Relaxed structures from a DFT study of these cases:
- the reaction Ru(tmm)(CO)3 → C7H5O3Ru* + H* (by C-H scission; Ru(tmm)(CO)3 = tricarbonyl(trimethylenemethane)ruthenium) at a full inhibitor layer of 3-hexyne (bound by hexyne → C6H9* + ½ H2; 3.4 per nm²) on bare W(110)
- tricarbonyl(trimethylenemethane)ruthenium adsorbed on a full inhibitor layer of 3-hexyne (bound by hexyne → C6H9* + ½ H2; 3.4 per nm²), less one molecule per cell, on bare W(110)
- the reaction Ru(tmm)(CO)3 → C7H5O3Ru* + H* (by C-H scission; Ru(tmm)(CO)3 = tricarbonyl(trimethylenemethane)ruthenium) at a full inhibitor layer of 3-hexyne (bound by hexyne → C6H9* + ½ H2; 3.4 per nm²), less one molecule per cell, on bare W(110)
- the reaction Ru(tmm)(CO)3 → Ru(tmm)(CO)2* + CO* (Ru(tmm)(CO)3 = tricarbonyl(trimethylenemethane)ruthenium) at a full inhibitor layer of 3-hexyne (bound by hexyne → C6H9* + ½ H2; 3.4 per nm²) on bare W(110)
- tricarbonyl(trimethylenemethane)ruthenium adsorbed on a full inhibitor layer of 3-hexyne (bound by hexyne → C6H9* + ½ H2; 3.4 per nm²) on bare W(110)

They can include metastable forms and reference structures, such as a clean host or a free molecule. Learned potentials proposed many of the starting structures, and made any amorphous part.

A slab (C37H51O3RuW84), relaxed in r2SCAN+rVV10 with the first 42 atoms held:
176
Lattice="12.9382 0 0 -5.9863 11.47 0 0 0 30" pbc="T T F"
W 3.862 0.273 6
W 11.586 0.819 6
W 6.373 1.365 6
W 1.159 1.912 6
W 8.883 2.458 6
W 3.669 3.004 6
W -1.545 3.55 6
W 6.179 4.096 6
W 0.965 4.643 6
W 8.69 5.189 6
W 3.476 5.735 6
W -1.738 6.281 6
W 5.986 6.827 6
W 0.772 7.374 6
W 8.497 7.92 6
W 3.283 8.466 6
W -1.931 9.012 6
W 5.793 9.558 6
W 0.579 10.104 6
W -4.635 10.651 6
W 3.09 11.197 6
W 0 0 8.235
W 7.724 0.546 8.235
W 2.51 1.092 8.235
W 10.235 1.639 8.235
W 5.021 2.185 8.235
W -0.193 2.731 8.235
W 7.531 3.277 8.235
W 2.317 3.823 8.235
W 10.042 4.37 8.235
W 4.828 4.916 8.235
W -0.386 5.462 8.235
W 7.338 6.008 8.235
W 2.124 6.554 8.235
W -3.09 7.101 8.235
W 4.635 7.647 8.235
W -0.579 8.193 8.235
W 7.145 8.739 8.235
W 1.931 9.285 8.235
W -3.283 9.832 8.235
W 4.441 10.378 8.235
W -0.772 10.924 8.235
W 8.517 7.916 10.448
W -4.635 10.643 10.434
W 3.85 0.292 10.476
W 11.563 0.801 10.496
W 6.364 1.362 10.471
W 1.154 1.916 10.483
W 8.882 2.437 10.462
W 3.672 3.026 10.451
W -1.542 3.555 10.476
W 6.173 4.085 10.483
W 0.972 4.653 10.491
W 8.689 5.174 10.466
W 3.474 5.739 10.462
W -1.736 6.294 10.456
W 5.992 6.823 10.483
W 0.775 7.372 10.469
W 3.304 8.471 10.512
W -1.925 9.026 10.487
W 5.813 9.561 10.462
W 0.577 10.099 10.479
W 3.072 11.188 10.482
W 2.518 1.097 12.613
W 10.036 4.37 12.603
W 7.359 6.003 12.648
W -3.099 7.07 12.639
W 7.128 8.736 12.631
W -3.301 9.841 12.643
W 0.05 0.038 12.694
W 7.734 0.534 12.665
W 10.197 1.681 12.661
W 4.982 2.184 12.726
W -0.208 2.738 12.681
W 7.543 3.282 12.662
W 2.33 3.825 12.671
W 4.839 4.941 12.664
W -0.42 5.447 12.675
W 2.161 6.582 12.734
W 4.66 7.656 12.686
W -0.583 8.18 12.665
W 1.873 9.278 12.741
W -0.763 10.976 12.746
W 4.461 10.385 12.759
C -1.591 9.549 14.103
C 5.833 3.534 14.162
C 0.604 3.998 14.217
C 6.617 4.719 14.236
C 1.236 5.27 14.159
C -2.368 8.366 14.184
C 6.247 10.146 14.157
C 2.855 10.564 14.214
C 9.389 0.413 14.254
C 5.53 8.916 14.262
C 5.153 2.527 14.946
C 6.799 11.246 14.918
C 1.804 6.316 14.977
H 2.831 8.613 15.01
C -0.867 10.465 14.951
C 2.324 9.567 15.074
H 0.097 10.053 15.199
H -0.183 2.327 15.296
H 3.367 3.661 15.263
H 1.08 7.075 15.261
H -4.199 10.412 15.334
H 12.034 0.408 15.381
H 5.809 1.791 15.401
H 10.541 1.797 15.436
H -3.33 6.856 15.376
H 8.196 2.594 15.519
C 0.263 3.305 15.528
H 7.31 6.334 15.467
H 5.063 7.241 15.494
C -2.748 7.775 15.533
C 9.725 1.075 15.586
H 8.211 4.855 15.625
C 7.191 5.248 15.552
C 5.276 8.305 15.628
H 3.714 5.602 15.702
C -4.889 11.152 15.746
H 3.56 0.202 15.802
H 1.608 0.648 15.756
C 3.947 2.889 15.772
H 3.286 2.037 15.917
H -1.572 4.391 15.898
H -0.865 6.801 15.866
H 1.2 3.078 16.047
H -3.42 8.476 16.039
H 4.365 8.744 16.044
C 2.785 6.025 16.084
C -1.549 11.121 16.117
C 8.559 1.831 16.211
H 7.378 8.281 16.204
H 10.101 0.314 16.277
H 7.724 1.17 16.441
C -0.671 4.083 16.44
C -1.542 7.467 16.403
C 1.801 9.813 16.468
H 5.1 0.344 16.639
H 3.029 6.941 16.626
H -0.995 8.377 16.649
C 6.399 8.485 16.642
H 1.242 10.739 16.58
H 4.207 3.268 16.769
C 6.441 4.911 16.833
H -0.184 4.98 16.823
H 2.377 5.313 16.815
H 5.425 5.307 16.832
H 1.166 8.991 16.809
H -5.086 10.885 16.792
H -1.877 10.373 16.853
H 6.382 3.831 16.973
H 6.413 9.506 17.016
H 8.874 2.322 17.135
H 2.651 9.87 17.164
H -0.974 3.467 17.291
H -1.844 6.979 17.332
H 6.253 7.814 17.491
H 6.97 5.337 17.689
O 2.009 2.075 18.392
O -3.871 8.914 18.697
O 5.009 11.212 18.681
C 1.549 1.213 18.986
C -4.384 9.819 19.173
C 6.045 11.237 19.168
Ru -5.207 11.301 20.064
H 2.794 0.884 21.792
C 0.137 1.143 21.762
H 0.647 2.098 21.794
C -3.749 11.426 21.761
H 12.004 1.17 21.915
C 7.114 10.205 21.919
H -3.174 10.521 21.911
H 7.641 9.273 22.073
H 6.042 10.178 22.074
C -5.129 11.435 22.138

A slab (C37H51O3RuW84), relaxed in r2SCAN+rVV10 with the first 42 atoms held:
176
Lattice="12.9382 0 0 -5.9863 11.47 0 0 0 30" pbc="T T F"
W 3.862 0.273 6
W 11.586 0.819 6
W 6.373 1.365 6
W 1.159 1.912 6
W 8.883 2.458 6
W 3.669 3.004 6
W -1.545 3.55 6
W 6.179 4.096 6
W 0.965 4.643 6
W 8.69 5.189 6
W 3.476 5.735 6
W -1.738 6.281 6
W 5.986 6.827 6
W 0.772 7.374 6
W 8.497 7.92 6
W 3.283 8.466 6
W -1.931 9.012 6
W 5.793 9.558 6
W 0.579 10.104 6
W -4.635 10.651 6
W 3.09 11.197 6
W 0 0 8.235
W 7.724 0.546 8.235
W 2.51 1.092 8.235
W 10.235 1.639 8.235
W 5.021 2.185 8.235
W -0.193 2.731 8.235
W 7.531 3.277 8.235
W 2.317 3.823 8.235
W 10.042 4.37 8.235
W 4.828 4.916 8.235
W -0.386 5.462 8.235
W 7.338 6.008 8.235
W 2.124 6.554 8.235
W -3.09 7.101 8.235
W 4.635 7.647 8.235
W -0.579 8.193 8.235
W 7.145 8.739 8.235
W 1.931 9.285 8.235
W -3.283 9.832 8.235
W 4.441 10.378 8.235
W -0.772 10.924 8.235
W 8.517 7.916 10.447
W -4.635 10.643 10.432
W 3.851 0.293 10.477
W 11.562 0.803 10.493
W 6.366 1.364 10.474
W 1.156 1.918 10.481
W 8.883 2.439 10.467
W 3.672 3.022 10.453
W -1.543 3.555 10.478
W 6.174 4.085 10.485
W 0.97 4.652 10.49
W 8.687 5.175 10.47
W 3.471 5.737 10.459
W -1.736 6.292 10.458
W 5.989 6.823 10.484
W 0.774 7.372 10.469
W 3.305 8.47 10.511
W -1.925 9.025 10.486
W 5.812 9.56 10.459
W 0.576 10.1 10.477
W 3.07 11.188 10.481
W 2.518 1.098 12.617
W 10.037 4.369 12.611
W -3.092 7.07 12.636
W 7.123 8.744 12.629
W -3.304 9.841 12.638
W 0.053 0.047 12.682
W 7.738 0.529 12.669
W 10.195 1.677 12.667
W 4.974 2.181 12.74
W -0.211 2.741 12.681
W 7.548 3.285 12.672
W 2.324 3.821 12.671
W 4.827 4.937 12.652
W -0.418 5.446 12.678
W 7.356 6.014 12.651
W 2.164 6.574 12.733
W 4.66 7.66 12.691
W -0.585 8.178 12.667
W 1.871 9.271 12.738
W -0.762 10.973 12.742
W 4.464 10.385 12.75
C -1.603 9.555 14.1
C 6.259 10.165 14.145
C 5.884 3.504 14.156
C 0.604 3.993 14.223
C 6.547 4.755 14.194
C 1.246 5.261 14.158
C -2.373 8.367 14.183
C 2.828 10.554 14.2
C 9.417 0.378 14.252
C 5.518 8.95 14.265
C -0.889 10.483 14.94
C 6.816 11.265 14.903
C 5.2 2.542 14.981
C 1.809 6.311 14.974
H 2.874 8.601 14.979
C 2.308 9.521 15.039
H 7.303 6.488 15.166
H 1.078 7.069 15.246
H 0.067 10.072 15.214
H -0.191 2.348 15.339
H -4.183 10.426 15.323
H 12.058 0.437 15.361
H 5.846 1.772 15.391
H 3.39 3.622 15.377
H -3.3 6.825 15.357
H 10.513 1.774 15.475
C 0.273 3.322 15.547
C 6.885 5.511 15.463
C -2.764 7.771 15.526
C 9.757 0.986 15.603
H 8.089 2.331 15.614
H 4.855 7.41 15.584
H 3.619 0.372 15.694
H 1.636 0.666 15.726
H 3.725 5.634 15.733
C 5.23 8.431 15.662
C -4.869 11.173 15.727
C 4.118 3.014 15.915
H -1.543 4.434 15.919
H 8.756 4.521 15.917
H -0.841 6.899 15.919
H 5.948 5.748 15.977
H -3.482 8.443 16.008
H 1.216 3.092 16.056
C 2.78 6.038 16.095
H 4.407 9.018 16.078
C -1.59 11.185 16.067
H 10.203 0.214 16.239
H 7.345 8.228 16.163
C 8.548 1.604 16.283
H 3.583 2.185 16.375
C 7.845 4.844 16.43
C -1.575 7.518 16.437
C 1.765 9.681 16.441
H 7.797 0.855 16.526
C -0.636 4.135 16.454
H 2.991 6.958 16.643
C 6.4 8.493 16.638
H 1.154 10.565 16.606
H 5.094 0.319 16.652
H 4.523 3.628 16.733
H -1.092 8.455 16.716
H 1.175 8.809 16.732
H -0.135 5.039 16.8
H 2.375 5.317 16.818
H -2.058 10.469 16.758
H -5.064 10.92 16.777
H 7.387 3.97 16.892
H 6.51 9.498 17.037
H 2.607 9.747 17.145
H 8.841 2.112 17.204
H 8.124 5.545 17.222
H -0.929 3.55 17.331
H -1.883 7 17.347
H 6.235 7.812 17.477
O 1.807 2.089 18.442
O -3.877 8.936 18.692
O 4.895 11.03 18.674
C 1.37 1.204 19.019
C -4.434 9.81 19.176
C 5.927 11.106 19.165
Ru -5.334 11.245 20.073
H 2.588 0.91 21.837
C -0.077 1.034 21.776
H 0.382 2.013 21.824
C -3.906 11.425 21.79
H 11.787 1.004 21.914
C 7.02 10.099 21.907
H -3.287 10.548 21.938
H 5.949 10.015 22.049
H 7.593 9.193 22.059
C -5.289 11.361 22.148

A slab (C37H51O3RuW84), relaxed in r2SCAN+rVV10 with the first 42 atoms held:
176
Lattice="12.9382 0 0 -5.9863 11.47 0 0 0 30" pbc="T T F"
W 3.862 0.273 6
W 11.586 0.819 6
W 6.373 1.365 6
W 1.159 1.912 6
W 8.883 2.458 6
W 3.669 3.004 6
W -1.545 3.55 6
W 6.179 4.096 6
W 0.965 4.643 6
W 8.69 5.189 6
W 3.476 5.735 6
W -1.738 6.281 6
W 5.986 6.827 6
W 0.772 7.374 6
W 8.497 7.92 6
W 3.283 8.466 6
W -1.931 9.012 6
W 5.793 9.558 6
W 0.579 10.104 6
W -4.635 10.651 6
W 3.09 11.197 6
W 0 0 8.235
W 7.724 0.546 8.235
W 2.51 1.092 8.235
W 10.235 1.639 8.235
W 5.021 2.185 8.235
W -0.193 2.731 8.235
W 7.531 3.277 8.235
W 2.317 3.823 8.235
W 10.042 4.37 8.235
W 4.828 4.916 8.235
W -0.386 5.462 8.235
W 7.338 6.008 8.235
W 2.124 6.554 8.235
W -3.09 7.101 8.235
W 4.635 7.647 8.235
W -0.579 8.193 8.235
W 7.145 8.739 8.235
W 1.931 9.285 8.235
W -3.283 9.832 8.235
W 4.441 10.378 8.235
W -0.772 10.924 8.235
W 3.676 3.021 10.437
W 8.515 7.922 10.44
W -4.639 10.652 10.415
W 3.859 0.289 10.47
W 11.558 0.808 10.48
W 6.369 1.354 10.469
W 1.155 1.921 10.473
W 8.887 2.443 10.459
W -1.522 3.573 10.484
W 6.177 4.083 10.474
W 0.988 4.654 10.476
W 8.701 5.187 10.474
W 3.477 5.74 10.457
W -1.738 6.291 10.492
W 5.991 6.823 10.474
W 0.762 7.361 10.504
W 3.301 8.467 10.515
W -1.929 9.013 10.494
W 5.806 9.565 10.454
W 0.571 10.091 10.483
W 3.065 11.183 10.48
W 2.515 1.097 12.602
W 2.32 3.823 12.639
W 10.022 4.321 12.649
W 7.35 5.989 12.629
W 7.119 8.76 12.608
W -3.281 9.864 12.603
W 0.037 0.05 12.657
W 7.731 0.514 12.651
W 10.203 1.665 12.65
W 5.001 2.16 12.686
W -0.199 2.733 12.657
W 7.554 3.286 12.658
W 4.849 4.935 12.651
W 4.661 7.665 12.681
W -0.576 8.238 12.742
W -0.421 5.502 12.755
W 2.182 6.563 12.757
W -3.066 7.072 12.765
W 1.884 9.26 12.764
W 4.457 10.382 12.754
W -0.798 10.96 12.781
H 8.1 7.325 13.677
C 5.83 3.522 14.122
C 6.266 10.183 14.134
C 9.389 0.41 14.243
C 0.621 3.998 14.192
C 6.608 4.712 14.242
C 1.338 5.222 14.199
C 2.816 10.576 14.216
C -1.999 5.587 14.294
C 5.561 8.95 14.252
C -1.637 9.48 14.258
C -2.807 8.672 14.373
H 10.345 4.578 14.506
C 5.242 2.445 14.884
C 6.755 11.327 14.872
C 2.029 6.189 15.01
C -0.909 10.476 14.998
H -0.278 2.276 15.076
H 3.016 8.675 15.106
C 2.345 9.522 15.07
H 0.126 10.186 15.058
H 3.395 3.437 15.235
H 8.227 8.838 15.24
H 11.942 0.445 15.306
H 5.955 1.755 15.316
H -0.236 7.403 15.311
H -4.14 10.797 15.273
H 10.482 1.862 15.403
C 0.031 3.286 15.394
H 4.035 5.466 15.401
H 1.408 6.972 15.424
H 8.108 2.545 15.506
C 9.704 1.102 15.566
H 8.181 4.767 15.626
C 7.155 5.138 15.604
C -1.925 6.118 15.625
H 7.256 6.223 15.615
H 8.979 7.336 15.574
H 4.714 7.518 15.591
C 5.458 8.31 15.625
C -3.76 8.407 15.567
H 3.398 1.747 15.696
C 3.999 2.654 15.69
H -0.897 3.799 15.666
C -4.952 11.36 15.726
H 1.376 0.918 15.823
H 6.408 7.794 15.792
C 3.15 5.813 15.941
C -1.01 7.158 16.041
C 8.509 1.8 16.196
H 10.124 0.372 16.266
C -1.375 11.079 16.29
H -2.414 11.393 16.272
H 7.711 1.097 16.432
H 1.855 2.703 16.433
C 1.677 9.703 16.419
H -1.42 8.066 16.455
H 5.216 0.47 16.576
C 0.895 3.157 16.637
H 9.909 4.543 16.634
H 2.87 5.024 16.644
H 3.428 6.673 16.55
H 0.92 8.94 16.617
H 4.363 9.894 16.623
H 1.212 10.675 16.559
H 4.194 2.936 16.734
H -5.127 10.982 16.741
C -2.628 5.548 16.771
C 5.206 9.233 16.809
H 6.387 3.601 16.937
C 6.444 4.687 16.872
H 5.432 5.085 16.945
C -3.581 8.821 17.027
H 6.077 9.851 17.022
H 8.801 2.303 17.121
H 1.085 4.142 17.069
H -1.263 10.345 17.097
H 2.433 9.596 17.206
H -3.39 9.876 17.172
H 9.599 6.187 17.289
H 0.383 2.553 17.389
H 8.419 8.588 17.542
H -2.804 8.273 17.551
H 7.005 5.045 17.74
H 4.983 8.643 17.702
Ru -0.716 5.853 17.777
C 1.054 6.427 18.298
O 2.019 6.877 18.724
C -0.917 4.333 18.947
C -1.436 6.982 19.048
O -1.134 3.464 19.662
O -1.831 7.622 19.919

A slab (C37H51O3RuW84), relaxed in r2SCAN+rVV10 with the first 42 atoms held:
176
Lattice="12.9382 0 0 -5.9863 11.47 0 0 0 30" pbc="T T F"
W 3.862 0.273 6
W 11.586 0.819 6
W 6.373 1.365 6
W 1.159 1.912 6
W 8.883 2.458 6
W 3.669 3.004 6
W -1.545 3.55 6
W 6.179 4.096 6
W 0.965 4.643 6
W 8.69 5.189 6
W 3.476 5.735 6
W -1.738 6.281 6
W 5.986 6.827 6
W 0.772 7.374 6
W 8.497 7.92 6
W 3.283 8.466 6
W -1.931 9.012 6
W 5.793 9.558 6
W 0.579 10.104 6
W -4.635 10.651 6
W 3.09 11.197 6
W 0 0 8.235
W 7.724 0.546 8.235
W 2.51 1.092 8.235
W 10.235 1.639 8.235
W 5.021 2.185 8.235
W -0.193 2.731 8.235
W 7.531 3.277 8.235
W 2.317 3.823 8.235
W 10.042 4.37 8.235
W 4.828 4.916 8.235
W -0.386 5.462 8.235
W 7.338 6.008 8.235
W 2.124 6.554 8.235
W -3.09 7.101 8.235
W 4.635 7.647 8.235
W -0.579 8.193 8.235
W 7.145 8.739 8.235
W 1.931 9.285 8.235
W -3.283 9.832 8.235
W 4.441 10.378 8.235
W -0.772 10.924 8.235
W 3.677 3.021 10.436
W 8.515 7.921 10.44
W -4.639 10.652 10.415
W 3.859 0.288 10.47
W 11.558 0.808 10.48
W 6.369 1.354 10.469
W 1.155 1.921 10.473
W 8.887 2.443 10.459
W -1.522 3.573 10.484
W 6.178 4.083 10.474
W 0.988 4.654 10.476
W 8.701 5.186 10.474
W 3.477 5.74 10.457
W -1.738 6.29 10.491
W 5.991 6.823 10.475
W 0.762 7.361 10.504
W 3.301 8.466 10.515
W -1.929 9.012 10.494
W 5.806 9.565 10.454
W 0.571 10.091 10.482
W 3.065 11.183 10.481
W 2.516 1.097 12.602
W 2.32 3.822 12.638
W 10.023 4.32 12.648
W 7.351 5.989 12.629
W 7.12 8.758 12.608
W -3.281 9.865 12.601
W 0.038 0.05 12.658
W 7.732 0.514 12.652
W 10.203 1.664 12.65
W 5.001 2.16 12.686
W -0.199 2.732 12.656
W 7.554 3.285 12.658
W 4.849 4.935 12.65
W 4.661 7.665 12.683
W -0.576 8.238 12.741
W -0.42 5.502 12.754
W 2.182 6.562 12.757
W -3.064 7.072 12.766
W 1.884 9.259 12.764
W 4.458 10.381 12.755
W -0.797 10.959 12.781
H 8.101 7.323 13.677
C 5.83 3.522 14.122
C 6.267 10.183 14.134
C 9.391 0.408 14.243
C 0.621 3.997 14.191
C 6.608 4.712 14.243
C 1.341 5.219 14.199
C 2.815 10.575 14.215
C -1.999 5.586 14.293
C 5.563 8.949 14.255
C -1.642 9.486 14.254
C -2.8 8.663 14.371
H 10.346 4.577 14.505
C 5.242 2.445 14.884
C 6.759 11.325 14.873
C 2.031 6.189 15.009
C -0.909 10.479 14.995
H -0.272 2.271 15.074
H 3.019 8.675 15.107
C 2.344 9.52 15.068
H 0.123 10.177 15.059
H 3.398 3.44 15.24
H 8.237 8.838 15.237
H 11.947 0.444 15.306
H 5.956 1.754 15.314
H -0.235 7.403 15.307
H -4.134 10.798 15.273
H 10.489 1.852 15.409
C 0.031 3.284 15.392
H 4.037 5.468 15.396
H 1.408 6.97 15.424
H 8.122 2.552 15.51
C 9.707 1.096 15.568
H 8.182 4.795 15.627
C 7.148 5.143 15.606
C -1.921 6.116 15.626
H 7.222 6.23 15.621
H 8.979 7.331 15.571
H 4.763 7.495 15.603
C 5.478 8.313 15.632
C -3.754 8.401 15.565
H 3.395 1.747 15.688
C 3.999 2.652 15.689
H -0.9 3.793 15.662
C -4.951 11.351 15.731
H 1.372 0.91 15.845
H 6.446 7.835 15.803
C 3.155 5.818 15.938
C -1.007 7.158 16.039
C 8.514 1.798 16.196
H 10.12 0.362 16.267
C -1.37 11.082 16.289
H -2.409 11.398 16.275
H 7.709 1.1 16.424
H 1.855 2.706 16.435
C 1.674 9.701 16.416
H 3.435 6.681 16.541
H -1.417 8.066 16.453
H 5.223 0.472 16.573
C 0.894 3.161 16.636
H 9.925 4.535 16.637
H 2.878 5.031 16.646
H 0.916 8.939 16.612
H 4.333 9.867 16.621
H 1.209 10.674 16.554
H 4.195 2.924 16.736
H -5.127 10.957 16.74
C -2.618 5.542 16.774
C 5.195 9.235 16.811
H 6.412 3.585 16.934
C 6.445 4.672 16.872
H 5.425 5.047 16.944
C -3.574 8.815 17.025
H 6.046 9.881 17.022
H 8.805 2.293 17.127
H 1.084 4.151 17.06
H -1.256 10.348 17.096
H 2.426 9.594 17.205
H -3.366 9.867 17.168
H 9.605 6.177 17.291
H 0.381 2.563 17.391
H 8.421 8.597 17.537
H -2.807 8.255 17.55
H 6.996 5.04 17.742
H 4.991 8.643 17.707
Ru -0.706 5.858 17.78
C 1.063 6.441 18.295
O 2.028 6.896 18.718
C -0.9 4.343 18.957
C -1.427 6.987 19.051
O -1.11 3.477 19.678
O -1.819 7.627 19.923

A slab (C37H51O3RuW84), relaxed in r2SCAN+rVV10 with the first 42 atoms held:
176
Lattice="12.9382 0 0 -5.9863 11.47 0 0 0 30" pbc="T T F"
W 3.862 0.273 6
W 11.586 0.819 6
W 6.373 1.365 6
W 1.159 1.912 6
W 8.883 2.458 6
W 3.669 3.004 6
W -1.545 3.55 6
W 6.179 4.096 6
W 0.965 4.643 6
W 8.69 5.189 6
W 3.476 5.735 6
W -1.738 6.281 6
W 5.986 6.827 6
W 0.772 7.374 6
W 8.497 7.92 6
W 3.283 8.466 6
W -1.931 9.012 6
W 5.793 9.558 6
W 0.579 10.104 6
W -4.635 10.651 6
W 3.09 11.197 6
W 0 0 8.235
W 7.724 0.546 8.235
W 2.51 1.092 8.235
W 10.235 1.639 8.235
W 5.021 2.185 8.235
W -0.193 2.731 8.235
W 7.531 3.277 8.235
W 2.317 3.823 8.235
W 10.042 4.37 8.235
W 4.828 4.916 8.235
W -0.386 5.462 8.235
W 7.338 6.008 8.235
W 2.124 6.554 8.235
W -3.09 7.101 8.235
W 4.635 7.647 8.235
W -0.579 8.193 8.235
W 7.145 8.739 8.235
W 1.931 9.285 8.235
W -3.283 9.832 8.235
W 4.441 10.378 8.235
W -0.772 10.924 8.235
W 8.886 2.436 10.449
W -1.738 6.3 10.443
W 8.516 7.918 10.443
W -4.638 10.652 10.44
W 3.866 0.289 10.473
W 11.559 0.801 10.485
W 6.362 1.364 10.482
W 1.153 1.937 10.487
W 3.672 3.006 10.489
W -1.543 3.557 10.466
W 6.167 4.082 10.496
W 0.966 4.666 10.462
W 8.692 5.174 10.459
W 3.472 5.721 10.49
W 5.994 6.822 10.482
W 0.78 7.381 10.46
W 3.304 8.474 10.512
W -1.925 9.029 10.482
W 5.808 9.56 10.46
W 0.581 10.102 10.48
W 3.07 11.186 10.484
W 2.464 0.989 12.648
W -0.22 2.742 12.644
W 7.577 3.292 12.646
W 10.047 4.369 12.584
W -0.389 5.449 12.639
W 7.364 6.013 12.643
W -3.09 7.061 12.628
W 7.122 8.734 12.613
W 0.03 0.035 12.699
W 7.734 0.539 12.662
W 10.203 1.677 12.661
W 4.892 4.982 12.702
W 2.162 6.603 12.745
W 4.66 7.654 12.686
W -0.577 8.18 12.653
W -3.296 9.802 12.65
W -0.772 10.968 12.74
W 4.973 2.214 12.804
W 2.365 3.857 12.751
W 1.881 9.278 12.762
W 4.456 10.387 12.767
C 3.051 2.485 14.06
C -1.58 9.527 14.102
C 6.208 10.147 14.146
C 9.394 0.421 14.243
C 6.058 3.442 14.227
C 0.575 4.025 14.18
C 6.674 4.722 14.242
C 1.193 5.309 14.159
C -2.345 8.335 14.178
C 2.842 10.582 14.227
C 5.548 8.893 14.252
O 2.577 1.554 14.772
C 6.861 11.148 14.95
C 1.798 6.306 14.996
C -0.876 10.451 14.951
C 5.473 2.475 15.102
H 2.934 8.68 15.142
C 2.334 9.58 15.104
H 0.109 10.066 15.145
H 6.055 1.568 15.218
H -0.05 2.269 15.245
H 7.65 6.356 15.206
H -4.077 10.374 15.203
H 10.6 1.87 15.256
H -3.218 6.744 15.317
H 1.129 7.112 15.285
H 12.171 0.366 15.449
C 9.818 1.135 15.519
C 0.258 3.299 15.473
C 7.367 5.323 15.466
C -2.71 7.7 15.509
H 8.198 2.559 15.564
H 8.324 4.8 15.577
H 3.673 5.483 15.648
H 4.692 7.429 15.554
C 5.417 8.243 15.621
H -1.652 4.319 15.688
H 6.376 7.754 15.808
C -4.901 10.764 15.808
H 3.61 0.208 15.907
H -0.796 6.796 15.884
H 1.186 3.186 16.042
H -3.447 8.338 16.011
C 2.772 5.926 16.076
H 10.296 0.417 16.19
C 8.711 1.883 16.249
C -1.523 11.063 16.16
C 4.667 2.83 16.32
H 4.245 3.827 16.257
C -0.806 3.987 16.306
H 1.465 0.156 16.355
C -1.51 7.438 16.403
H 3.855 2.132 16.501
C 1.718 9.885 16.451
H 4.345 9.894 16.531
H -5.162 9.988 16.54
H 1.17 10.823 16.478
H 5.174 0.211 16.711
H 7.972 1.202 16.671
H 5.615 5.67 16.728
H 3.062 6.8 16.664
H -1.002 8.365 16.665
H -0.42 4.856 16.832
H 2.344 5.196 16.778
C 6.646 5.328 16.808
H 1.047 9.09 16.785
C 5.09 9.153 16.8
H -1.865 10.284 16.855
H -1.318 3.238 16.98
H 9.133 2.472 17.07
H 5.312 2.791 17.205
H 6.639 4.331 17.244
H 5.967 9.688 17.158
H 2.51 9.963 17.206
H -1.817 6.94 17.326
H 7.169 5.993 17.5
H 4.696 8.568 17.635
O 2.037 1.822 18.59
C 0.985 2.285 18.617
C 11.287 1.411 18.725
O 10.729 0.406 18.799
Ru -0.731 3.051 18.817
H 10.247 5.124 18.926
H -0.299 5.893 18.934
C 10.537 4.332 19.608
C -0.082 5.069 19.607
H 9.728 3.781 20.07
H 0.901 5.07 20.06
C -1.155 4.434 20.293
C -0.764 3.211 20.958
H 11.406 2.612 21.431
H 0.213 3.166 21.424
